Relaxed crystal structures

CsMnO2 (P41212), relaxed in r2SCAN+U:
{"group": "P4_12_12", "cell": {"a": 6.056, "c": 8.39}, "sites": [["Cs", "4a", 0.7199, 0.7199, 0], ["Mn", "4a", 0.2759, 0.2759, 0], ["O", "8b", 0.2581, 0.0591, 0.1609]]}
